Relaxed surfaces of Ba2AgAsTe2Li2 (P63/mmc)

Miller indices refer to the conventional cell with roughly a = 4.7 Å, c = 24.8 Å. A slab's termination, or an adsorbate's site, needn't be the most stable one. Unless it was free, the lattice is the bulk crystal's, which may come from another functional.

A (0001) slab (2 Ag, 2 As, 4 Ba, 4 Li and 4 Te atoms), relaxed in r2SCAN+rVV10:
16
Lattice="4.6694 0 0 -2.3347 4.0438 0 0 0 38.7484" pbc="T T F"
Li 0 2.696 8.084
Te 2.335 1.348 8.772
Ba 0 0 10.965
Ag 2.335 1.348 13.168
As 0 2.696 13.169
Ba 0 0 15.371
Te 2.335 1.348 17.524
Li 0 2.696 18.424
Li 2.335 1.348 20.324
Te 0 2.696 21.224
Ba 0 0 23.377
As 2.335 1.348 25.579
Ag 0 2.696 25.581
Ba 0 0 27.784
Te 0 2.696 29.977
Li 2.335 1.348 30.664
